Relaxed structures from a DFT study of these cases:
- Sb in place of one Co atom 0.1 Å below the Co/Si-terminated CoSi(100) surface
- Sb in place of one Co atom 0.9 Å below the Co/Si-terminated CoSi(100) surface
- Sb in place of one Co atom 3.0 Å below the Co/Si-terminated CoSi(100) surface
- Sb in place of one Co atom 4.3 Å below the Co/Si-terminated CoSi(100) surface

They can include metastable forms, forms that only their symmetry keeps from distorting, and reference structures, such as a clean host or a free molecule. Many lattices were held, and may come from another functional. Learned potentials proposed many of the starting structures, and made any amorphous part.

A slab (39 Co, 1 Sb and 40 Si atoms), relaxed in rev-vdW-DF2 with the first 24 atoms held:
80
Lattice="8.833 0 0 0 8.833 0 0 0 23.3" pbc="T T F"
Co 3.776 1.568 5.5
Co 8.193 1.568 5.5
Co 3.776 5.985 5.5
Co 8.193 5.985 5.5
Si 2.903 3.722 5.555
Si 7.319 3.722 5.555
Si 2.903 8.139 5.555
Si 7.319 8.139 5.555
Si 1.514 1.514 6.374
Si 5.93 1.514 6.374
Co 0.64 3.776 6.428
Co 5.056 3.776 6.428
Si 1.514 5.93 6.374
Si 5.93 5.93 6.374
Co 0.64 8.193 6.428
Co 5.056 8.193 6.428
Co 2.848 2.848 7.708
Co 7.265 2.848 7.708
Co 2.848 7.265 7.708
Co 7.265 7.265 7.708
Si 3.722 0.695 7.763
Si 8.139 0.695 7.763
Si 3.722 5.111 7.763
Si 8.139 5.111 7.763
Co 1.574 0.63 8.631
Co 5.992 0.63 8.635
Si 0.685 2.891 8.56
Si 5.106 2.891 8.563
Co 5.993 5.049 8.634
Co 1.574 5.05 8.629
Si 0.686 7.308 8.565
Si 5.105 7.309 8.564
Co 3.778 1.554 9.923
Co 8.191 1.555 9.925
Co 3.778 5.973 9.922
Co 8.193 5.971 9.929
Si 2.907 3.712 9.962
Si 7.32 3.71 9.972
Si 2.903 8.126 9.972
Si 7.318 8.124 9.977
Si 1.512 1.501 10.775
Si 5.934 1.503 10.79
Co 0.643 3.765 10.817
Co 5.062 3.757 10.823
Si 1.516 5.92 10.782
Si 5.933 5.925 10.786
Co 0.638 8.171 10.834
Co 5.057 8.178 10.836
Co 2.844 2.847 12.11
Co 7.273 2.839 12.132
Co 2.836 7.252 12.122
Co 7.271 7.251 12.134
Si 3.724 0.673 12.192
Si 8.136 0.659 12.209
Si 3.728 5.097 12.179
Si 8.152 5.086 12.214
Co 1.563 0.64 12.997
Co 5.99 0.656 13.031
Si 0.702 2.869 12.95
Si 5.096 2.888 12.977
Co 1.57 5.008 13.041
Co 5.98 5.081 13.005
Si 0.682 7.277 12.993
Si 5.118 7.311 13.002
Co 3.708 1.585 14.32
Co 8.234 1.614 14.331
Co 3.73 5.976 14.313
Si 7.207 3.689 14.42
Co 8.198 5.903 14.374
Si 2.905 3.749 14.49
Si 2.912 8.162 14.514
Si 7.306 8.124 14.553
Co 5.075 3.769 15.095
Co 0.653 8.174 15.091
Co 5.105 8.195 15.106
Si 1.566 1.403 15.209
Si 5.874 1.576 15.206
Si 5.885 5.983 15.196
Si 1.583 6.125 15.186
Sb 0.342 3.833 16.173

A slab (39 Co, 1 Sb and 40 Si atoms), relaxed in rev-vdW-DF2 with the first 24 atoms held:
80
Lattice="8.833 0 0 0 8.833 0 0 0 23.3" pbc="T T F"
Co 3.776 1.568 5.5
Co 8.193 1.568 5.5
Co 3.776 5.985 5.5
Co 8.193 5.985 5.5
Si 2.903 3.722 5.555
Si 7.319 3.722 5.555
Si 2.903 8.139 5.555
Si 7.319 8.139 5.555
Si 1.514 1.514 6.374
Si 5.93 1.514 6.374
Co 0.64 3.776 6.428
Co 5.056 3.776 6.428
Si 1.514 5.93 6.374
Si 5.93 5.93 6.374
Co 0.64 8.193 6.428
Co 5.056 8.193 6.428
Co 2.848 2.848 7.708
Co 7.265 2.848 7.708
Co 2.848 7.265 7.708
Co 7.265 7.265 7.708
Si 3.722 0.695 7.763
Si 8.139 0.695 7.763
Si 3.722 5.111 7.763
Si 8.139 5.111 7.763
Co 1.576 0.632 8.633
Co 5.992 0.631 8.631
Si 0.688 2.892 8.565
Si 5.104 2.893 8.565
Co 1.576 5.046 8.632
Co 5.993 5.048 8.635
Si 0.688 7.308 8.566
Si 5.104 7.31 8.566
Co 3.776 1.556 9.921
Co 8.193 1.554 9.918
Co 3.779 5.973 9.919
Co 8.197 5.968 9.924
Si 2.907 3.71 9.972
Si 7.325 3.71 9.973
Si 2.902 8.128 9.973
Si 7.317 8.123 9.971
Si 1.507 1.507 10.787
Si 5.93 1.51 10.781
Co 0.649 3.763 10.833
Co 5.059 3.762 10.83
Si 1.514 5.913 10.787
Si 5.93 5.921 10.786
Co 0.637 8.17 10.828
Co 5.056 8.184 10.84
Co 2.853 2.843 12.122
Co 7.264 2.838 12.116
Co 2.829 7.24 12.11
Co 7.245 7.248 12.121
Si 3.719 0.677 12.2
Si 8.135 0.666 12.191
Si 3.732 5.103 12.187
Si 8.149 5.076 12.204
Co 1.57 0.62 12.992
Co 5.982 0.67 13.011
Si 0.711 2.9 13.025
Si 5.131 2.901 13.006
Co 5.985 5.087 13.024
Si 0.686 7.296 12.991
Si 5.101 7.324 13.006
Co 1.58 5.013 13.09
Co 3.7 1.589 14.338
Co 8.199 1.616 14.295
Co 3.751 5.995 14.328
Co 8.142 5.99 14.306
Si 2.974 3.751 14.442
Si 7.365 3.753 14.475
Si 7.256 8.192 14.546
Si 2.856 8.163 14.578
Co 5.146 3.78 15.125
Co 0.588 8.216 15.089
Co 5.074 8.221 15.112
Si 1.488 1.445 15.189
Si 5.903 1.586 15.185
Si 1.593 6.027 15.177
Si 5.915 6.028 15.211
Sb 8.657 6.546 16.882

A slab (39 Co, 1 Sb and 40 Si atoms), relaxed in rev-vdW-DF2 with the first 24 atoms held:
80
Lattice="8.833 0 0 0 8.833 0 0 0 23.3" pbc="T T F"
Co 3.776 1.568 5.5
Co 8.193 1.568 5.5
Co 3.776 5.985 5.5
Co 8.193 5.985 5.5
Si 2.903 3.722 5.555
Si 7.319 3.722 5.555
Si 2.903 8.139 5.555
Si 7.319 8.139 5.555
Si 1.514 1.514 6.374
Si 5.93 1.514 6.374
Co 0.64 3.776 6.428
Co 5.056 3.776 6.428
Si 1.514 5.93 6.374
Si 5.93 5.93 6.374
Co 0.64 8.193 6.428
Co 5.056 8.193 6.428
Co 2.848 2.848 7.708
Co 7.265 2.848 7.708
Co 2.848 7.265 7.708
Co 7.265 7.265 7.708
Si 3.722 0.695 7.763
Si 8.139 0.695 7.763
Si 3.722 5.111 7.763
Si 8.139 5.111 7.763
Co 1.576 0.631 8.633
Co 5.992 0.63 8.63
Si 0.691 2.892 8.567
Si 5.105 2.896 8.565
Co 1.576 5.049 8.629
Co 5.992 5.047 8.632
Si 0.689 7.307 8.563
Si 5.103 7.308 8.566
Co 3.781 1.559 9.916
Co 8.2 1.553 9.919
Co 3.776 5.974 9.921
Co 8.193 5.968 9.925
Si 2.902 3.708 9.971
Si 7.319 3.708 9.975
Si 2.91 8.14 9.985
Si 7.315 8.12 9.972
Si 1.527 1.496 10.797
Si 5.929 1.506 10.773
Co 0.649 3.756 10.83
Co 5.051 3.759 10.842
Si 1.519 5.924 10.778
Si 5.922 5.913 10.792
Co 0.645 8.171 10.825
Co 5.055 8.18 10.829
Co 2.869 2.832 12.136
Co 7.245 2.831 12.113
Co 7.241 7.239 12.122
Co 2.848 7.263 12.124
Si 8.15 0.659 12.165
Si 3.735 5.103 12.193
Si 8.126 5.071 12.194
Si 3.76 0.708 12.278
Co 1.606 0.63 13.047
Co 5.995 0.639 12.987
Si 5.045 2.822 13.032
Si 0.729 2.874 12.978
Co 5.977 5.022 13.042
Co 1.569 5.079 12.983
Si 0.679 7.299 12.977
Si 5.102 7.323 13.017
Co 8.184 1.555 14.258
Co 3.757 5.978 14.328
Co 8.125 5.972 14.318
Si 2.908 3.753 14.447
Si 7.311 3.738 14.544
Si 7.266 8.129 14.546
Si 2.855 8.111 14.573
Si 6.072 1.577 15.051
Co 5.033 3.656 15.149
Co 0.702 3.761 15.058
Si 1.47 5.989 15.148
Co 0.637 8.166 15.071
Co 5.032 8.298 15.145
Si 1.406 1.533 15.227
Si 5.887 5.994 15.184
Sb 3.898 1.548 16.487

A slab (39 Co, 1 Sb and 40 Si atoms), relaxed in rev-vdW-DF2 with the first 24 atoms held:
80
Lattice="8.833 0 0 0 8.833 0 0 0 23.3" pbc="T T F"
Co 3.776 1.568 5.5
Co 8.193 1.568 5.5
Co 3.776 5.985 5.5
Co 8.193 5.985 5.5
Si 2.903 3.722 5.555
Si 7.319 3.722 5.555
Si 2.903 8.139 5.555
Si 7.319 8.139 5.555
Si 1.514 1.514 6.374
Si 5.93 1.514 6.374
Co 0.64 3.776 6.428
Co 5.056 3.776 6.428
Si 1.514 5.93 6.374
Si 5.93 5.93 6.374
Co 0.64 8.193 6.428
Co 5.056 8.193 6.428
Co 2.848 2.848 7.708
Co 7.265 2.848 7.708
Co 2.848 7.265 7.708
Co 7.265 7.265 7.708
Si 3.722 0.695 7.763
Si 8.139 0.695 7.763
Si 3.722 5.111 7.763
Si 8.139 5.111 7.763
Co 1.569 0.621 8.649
Co 5.965 0.662 8.622
Si 0.684 2.886 8.565
Si 5.099 2.893 8.566
Co 1.561 5.049 8.647
Co 6 5.033 8.625
Si 0.692 7.293 8.582
Si 5.101 7.309 8.556
Si 7.334 8.153 9.83
Co 3.787 1.549 9.942
Co 8.193 1.553 9.946
Co 3.771 5.974 9.907
Si 2.911 3.715 9.979
Si 7.316 3.707 9.992
Co 8.17 5.974 9.989
Si 2.92 8.14 9.953
Si 5.887 5.883 10.737
Si 1.558 1.501 10.793
Si 5.94 1.505 10.817
Co 0.674 3.721 10.838
Si 1.49 5.909 10.817
Co 5.05 3.761 10.857
Co 5.126 8.156 10.87
Co 0.556 8.179 10.961
Co 2.864 7.269 12.028
Si 3.752 0.728 12.206
Co 2.879 2.872 12.154
Co 7.217 2.879 12.181
Si 3.755 5.129 12.241
Si 8.314 0.975 12.253
Si 8.241 4.883 12.299
Sb 7.314 7.391 12.458
Co 6.03 5.177 13.019
Co 6.045 0.649 13.079
Co 1.638 0.696 13.068
Si 0.807 2.917 13.13
Si 5.113 2.947 13.061
Co 1.614 5.085 13.081
Si 4.782 7.466 13.194
Si 1.085 7.325 13.302
Co 3.761 1.608 14.371
Co 8.162 1.62 14.431
Co 3.673 6.013 14.439
Co 8.224 6.049 14.351
Si 2.91 3.769 14.644
Si 7.318 3.798 14.666
Si 2.902 8.286 15.016
Co 0.698 3.81 15.209
Co 5.119 3.841 15.155
Si 5.892 6.05 15.23
Si 7.32 8.323 15.238
Si 1.506 1.623 15.301
Si 5.901 1.644 15.251
Co 5.106 8.246 15.262
Co 0.703 8.26 15.272
Si 1.473 5.987 15.419

A slab (39 Co, 1 Sb and 40 Si atoms), relaxed in rev-vdW-DF2 with the first 24 atoms held:
80
Lattice="8.833 0 0 0 8.833 0 0 0 23.3" pbc="T T F"
Co 3.776 1.568 5.5
Co 8.193 1.568 5.5
Co 3.776 5.985 5.5
Co 8.193 5.985 5.5
Si 2.903 3.722 5.555
Si 7.319 3.722 5.555
Si 2.903 8.139 5.555
Si 7.319 8.139 5.555
Si 1.514 1.514 6.374
Si 5.93 1.514 6.374
Co 0.64 3.776 6.428
Co 5.056 3.776 6.428
Si 1.514 5.93 6.374
Si 5.93 5.93 6.374
Co 0.64 8.193 6.428
Co 5.056 8.193 6.428
Co 2.848 2.848 7.708
Co 7.265 2.848 7.708
Co 2.848 7.265 7.708
Co 7.265 7.265 7.708
Si 3.722 0.695 7.763
Si 8.139 0.695 7.763
Si 3.722 5.111 7.763
Si 8.139 5.111 7.763
Co 1.571 0.63 8.647
Co 5.997 0.636 8.633
Si 0.686 2.895 8.564
Si 5.104 2.892 8.563
Co 5.998 5.038 8.618
Co 1.567 5.058 8.642
Si 0.681 7.32 8.572
Si 5.106 7.308 8.552
Co 3.783 1.562 9.921
Co 8.196 1.56 9.928
Co 3.794 5.979 9.922
Co 8.184 5.986 9.936
Si 2.903 3.716 9.969
Si 7.322 3.701 9.967
Si 2.905 8.133 9.965
Si 7.3 8.098 10.007
Si 1.513 1.511 10.796
Si 5.946 1.524 10.795
Co 0.637 3.768 10.819
Co 5.064 3.767 10.836
Si 1.49 5.939 10.792
Si 5.999 5.913 10.752
Co 5.092 8.202 10.796
Co 0.576 8.195 10.889
Co 2.833 2.864 12.126
Co 7.276 2.866 12.127
Co 2.83 7.257 12.083
Si 3.74 0.721 12.177
Si 3.707 5.08 12.169
Si 8.136 5.147 12.175
Si 8.156 0.728 12.254
Co 1.584 0.676 13.032
Si 0.684 2.929 13.002
Si 5.102 2.923 13.03
Co 6.065 4.978 13.029
Co 1.557 5.097 13.011
Sb 5.529 7.305 13.041
Si 0.67 7.359 13.036
Co 6.039 0.788 13.078
Co 3.747 1.582 14.325
Co 3.778 5.927 14.286
Co 8.139 6.088 14.328
Si 2.926 8.028 14.296
Co 8.178 1.615 14.39
Si 2.902 3.751 14.532
Si 7.318 3.789 14.639
Si 7.366 8.292 15.021
Co 0.693 3.833 15.111
Si 1.506 1.676 15.232
Co 5.092 3.783 15.182
Si 1.499 5.991 15.187
Co 0.831 8.218 15.221
Si 5.911 1.628 15.283
Co 5.027 8.286 15.321
Si 5.884 5.937 15.402
Si 3.064 0.231 16.425

A slab (39 Co, 1 Sb and 40 Si atoms), relaxed in rev-vdW-DF2 with the first 24 atoms held:
80
Lattice="8.833 0 0 0 8.833 0 0 0 23.3" pbc="T T F"
Co 3.776 1.568 5.5
Co 8.193 1.568 5.5
Co 3.776 5.985 5.5
Co 8.193 5.985 5.5
Si 2.903 3.722 5.555
Si 7.319 3.722 5.555
Si 2.903 8.139 5.555
Si 7.319 8.139 5.555
Si 1.514 1.514 6.374
Si 5.93 1.514 6.374
Co 0.64 3.776 6.428
Co 5.056 3.776 6.428
Si 1.514 5.93 6.374
Si 5.93 5.93 6.374
Co 0.64 8.193 6.428
Co 5.056 8.193 6.428
Co 2.848 2.848 7.708
Co 7.265 2.848 7.708
Co 2.848 7.265 7.708
Co 7.265 7.265 7.708
Si 3.722 0.695 7.763
Si 8.139 0.695 7.763
Si 3.722 5.111 7.763
Si 8.139 5.111 7.763
Co 1.572 0.628 8.642
Co 5.997 0.627 8.631
Si 0.686 2.895 8.567
Si 5.108 2.898 8.567
Co 1.569 5.052 8.64
Co 6.002 5.054 8.641
Si 0.685 7.319 8.569
Si 5.107 7.308 8.557
Co 3.786 1.552 9.914
Co 8.199 1.554 9.92
Co 3.788 5.982 9.911
Co 8.19 5.998 9.927
Si 2.908 3.714 9.969
Si 7.319 3.708 9.966
Si 2.907 8.129 9.972
Si 7.286 8.096 10.03
Si 1.513 1.503 10.787
Si 5.933 1.497 10.788
Co 0.634 3.771 10.836
Co 5.061 3.779 10.823
Si 1.512 5.933 10.791
Si 5.988 5.992 10.814
Co 5.082 8.16 10.838
Co 0.595 8.179 10.874
Co 2.844 2.843 12.107
Co 7.264 2.85 12.102
Si 8.122 5.197 12.135
Co 2.849 7.256 12.106
Si 8.108 0.636 12.226
Si 3.747 0.679 12.183
Si 3.718 5.104 12.168
Co 5.989 5.097 12.936
Co 1.609 0.653 13.009
Co 5.983 0.668 12.98
Si 0.7 2.886 12.993
Si 5.112 2.903 12.987
Co 1.581 5.032 13.023
Si 0.717 7.332 13.016
Si 5.253 7.302 12.967
Co 3.757 1.59 14.296
Co 8.177 1.562 14.3
Si 7.354 3.839 14.265
Co 3.758 5.961 14.283
Co 8.217 6.008 14.282
Si 2.97 8.128 14.506
Si 2.921 3.742 14.585
Si 5.919 1.512 15.13
Co 5.205 3.754 15.147
Si 5.931 5.966 15.104
Co 5.142 8.147 15.068
Co 0.799 8.202 15.082
Si 1.519 1.584 15.167
Co 0.617 3.746 15.162
Si 1.512 5.952 15.191
Sb 7.444 8.137 16.126
Si 7.563 2.891 16.423

A slab (39 Co, 1 Sb and 40 Si atoms), relaxed in rev-vdW-DF2 with the first 24 atoms held:
80
Lattice="8.833 0 0 0 8.833 0 0 0 23.3" pbc="T T F"
Co 3.776 1.568 5.5
Co 8.193 1.568 5.5
Co 3.776 5.985 5.5
Co 8.193 5.985 5.5
Si 2.903 3.722 5.555
Si 7.319 3.722 5.555
Si 2.903 8.139 5.555
Si 7.319 8.139 5.555
Si 1.514 1.514 6.374
Si 5.93 1.514 6.374
Co 0.64 3.776 6.428
Co 5.056 3.776 6.428
Si 1.514 5.93 6.374
Si 5.93 5.93 6.374
Co 0.64 8.193 6.428
Co 5.056 8.193 6.428
Co 2.848 2.848 7.708
Co 7.265 2.848 7.708
Co 2.848 7.265 7.708
Co 7.265 7.265 7.708
Si 3.722 0.695 7.763
Si 8.139 0.695 7.763
Si 3.722 5.111 7.763
Si 8.139 5.111 7.763
Si 5.1 7.234 8.436
Si 0.694 7.285 8.533
Co 1.537 0.679 8.622
Si 0.69 2.898 8.569
Si 5.079 2.865 8.561
Co 5.977 5.017 8.631
Co 5.974 0.563 8.741
Co 1.598 5.054 8.658
Si 7.386 3.678 9.945
Co 8.242 5.929 9.933
Si 2.71 8.131 9.924
Si 7.514 8.124 9.877
Co 3.785 1.493 10
Co 8.194 1.545 9.962
Si 2.893 3.705 9.993
Co 3.862 6.05 9.969
Si 5.98 1.684 10.813
Si 6.112 5.63 10.82
Si 1.53 5.918 10.835
Si 1.506 1.532 10.852
Co 4.998 3.734 10.868
Co 0.662 3.764 10.854
Co 0.642 8.214 10.898
Sb 5.059 8.021 11.202
Co 7.264 7.23 12.031
Co 2.785 7.325 12.132
Co 2.823 2.922 12.184
Co 7.28 2.88 12.188
Si 8.109 0.696 12.322
Si 8.206 5.091 12.282
Si 3.762 5.17 12.275
Si 3.607 0.851 12.42
Co 1.507 0.736 13.124
Co 5.962 0.666 13.103
Si 5.104 2.927 13.114
Si 0.678 2.963 13.075
Co 6.035 5.017 13.052
Co 1.589 5.139 13.07
Si 0.669 7.393 13.083
Si 5.897 7.065 13.858
Co 3.753 6.094 14.347
Co 8.103 6.16 14.325
Co 8.119 1.673 14.444
Co 3.731 1.653 14.487
Si 2.882 3.839 14.614
Si 2.936 8.227 14.556
Si 7.265 3.865 14.7
Co 0.655 3.907 15.156
Si 1.47 6.102 15.215
Co 0.716 8.305 15.191
Si 1.46 1.706 15.275
Co 5.059 3.89 15.258
Si 7.335 8.441 15.255
Si 5.874 1.683 15.352
Co 5.078 8.256 15.455
Si 5.182 5.994 16.111

A slab (39 Co, 1 Sb and 40 Si atoms), relaxed in rev-vdW-DF2 with the first 24 atoms held:
80
Lattice="8.833 0 0 0 8.833 0 0 0 23.3" pbc="T T F"
Co 3.776 1.568 5.5
Co 8.193 1.568 5.5
Co 3.776 5.985 5.5
Co 8.193 5.985 5.5
Si 2.903 3.722 5.555
Si 7.319 3.722 5.555
Si 2.903 8.139 5.555
Si 7.319 8.139 5.555
Si 1.514 1.514 6.374
Si 5.93 1.514 6.374
Co 0.64 3.776 6.428
Co 5.056 3.776 6.428
Si 1.514 5.93 6.374
Si 5.93 5.93 6.374
Co 0.64 8.193 6.428
Co 5.056 8.193 6.428
Co 2.848 2.848 7.708
Co 7.265 2.848 7.708
Co 2.848 7.265 7.708
Co 7.265 7.265 7.708
Si 3.722 0.695 7.763
Si 8.139 0.695 7.763
Si 3.722 5.111 7.763
Si 8.139 5.111 7.763
Si 5.095 7.193 8.384
Si 0.686 7.264 8.519
Co 1.534 0.672 8.631
Si 0.692 2.901 8.574
Si 5.076 2.875 8.561
Co 5.98 5.021 8.644
Co 5.985 0.568 8.74
Co 1.594 5.056 8.67
Si 2.65 8.088 9.929
Si 7.557 8.131 9.879
Co 3.789 1.493 9.998
Co 8.201 1.559 9.972
Si 2.886 3.705 10.005
Si 7.399 3.713 9.957
Co 8.234 5.944 9.972
Co 3.853 6.052 9.978
Si 6.011 1.763 10.804
Si 1.513 1.522 10.868
Co 0.659 3.77 10.883
Co 4.988 3.76 10.878
Si 6.085 5.663 10.856
Si 1.536 5.913 10.878
Sb 5.061 8.154 10.928
Co 0.644 8.186 10.956
Co 7.183 7.265 12.094
Co 2.82 2.902 12.198
Co 7.274 2.92 12.224
Co 2.882 7.322 12.184
Si 8.108 0.707 12.292
Si 3.737 5.141 12.312
Si 8.177 5.117 12.316
Si 3.609 0.815 12.45
Co 1.511 0.698 13.139
Co 5.933 0.662 13.053
Si 0.684 2.945 13.097
Si 5.088 2.93 13.116
Co 1.573 5.123 13.104
Co 5.991 5.09 13.131
Si 0.692 7.349 13.117
Si 5.253 7.249 13.436
Co 8.116 1.623 14.404
Co 8.108 6.075 14.405
Co 3.711 1.634 14.503
Co 3.694 6.01 14.453
Si 2.868 3.793 14.672
Si 7.284 3.798 14.667
Si 2.891 8.21 14.697
Si 7.291 8.261 14.779
Co 0.651 3.847 15.196
Co 5.077 3.813 15.237
Co 0.671 8.258 15.212
Si 1.429 1.643 15.311
Si 5.891 1.632 15.33
Si 1.434 6.054 15.292
Co 5.096 8.268 15.356
Si 5.867 5.97 15.475

A slab (39 Co, 1 Sb and 40 Si atoms), relaxed in rev-vdW-DF2 with the first 24 atoms held:
80
Lattice="8.833 0 0 0 8.833 0 0 0 23.3" pbc="T T F"
Co 3.776 1.568 5.5
Co 8.193 1.568 5.5
Co 3.776 5.985 5.5
Co 8.193 5.985 5.5
Si 2.903 3.722 5.555
Si 7.319 3.722 5.555
Si 2.903 8.139 5.555
Si 7.319 8.139 5.555
Si 1.514 1.514 6.374
Si 5.93 1.514 6.374
Co 0.64 3.776 6.428
Co 5.056 3.776 6.428
Si 1.514 5.93 6.374
Si 5.93 5.93 6.374
Co 0.64 8.193 6.428
Co 5.056 8.193 6.428
Co 2.848 2.848 7.708
Co 7.265 2.848 7.708
Co 2.848 7.265 7.708
Co 7.265 7.265 7.708
Si 3.722 0.695 7.763
Si 8.139 0.695 7.763
Si 3.722 5.111 7.763
Si 8.139 5.111 7.763
Co 1.574 0.64 8.638
Si 0.686 2.896 8.563
Si 5.106 2.882 8.561
Co 5.985 5.032 8.611
Co 1.584 5.054 8.637
Si 0.698 7.319 8.572
Si 5.106 7.312 8.559
Co 5.984 0.601 8.679
Co 3.786 1.541 9.927
Co 8.184 1.556 9.917
Co 3.826 6.016 9.933
Co 8.204 5.952 9.907
Si 2.897 3.717 9.96
Si 7.313 3.694 9.971
Si 7.347 8.129 9.954
Si 2.951 8.168 9.997
Si 5.991 5.847 10.746
Si 1.479 1.515 10.787
Si 5.889 1.48 10.819
Co 0.631 3.767 10.831
Co 5.041 3.764 10.839
Si 1.5 5.918 10.784
Co 0.639 8.193 10.829
Co 7.316 7.247 12.042
Si 3.696 0.72 12.104
Co 2.811 2.849 12.1
Co 7.257 2.851 12.119
Co 2.77 7.279 12.074
Si 8.149 0.689 12.215
Si 3.676 5.073 12.19
Si 8.149 5.087 12.235
Sb 5.076 7.4 12.897
Co 1.562 0.652 13.026
Co 6.03 0.757 13.038
Si 0.657 2.916 13.019
Si 5.11 2.925 13.031
Co 1.547 5.095 13.047
Si 0.677 7.337 13.043
Co 6.004 5.017 13.072
Co 3.737 1.533 14.272
Si 2.852 3.618 14.339
Co 8.133 1.623 14.351
Co 3.675 6.003 14.377
Co 8.126 6.028 14.356
Si 7.297 3.784 14.666
Si 2.855 8.197 14.704
Si 7.305 8.22 14.687
Si 1.472 1.569 15.201
Si 5.863 1.657 15.249
Co 0.749 3.78 15.194
Co 4.978 3.838 15.202
Co 0.657 8.24 15.16
Co 5.103 8.278 15.237
Si 5.88 6.008 15.289
Si 1.439 6.058 15.273
Si 3.129 4.707 16.443
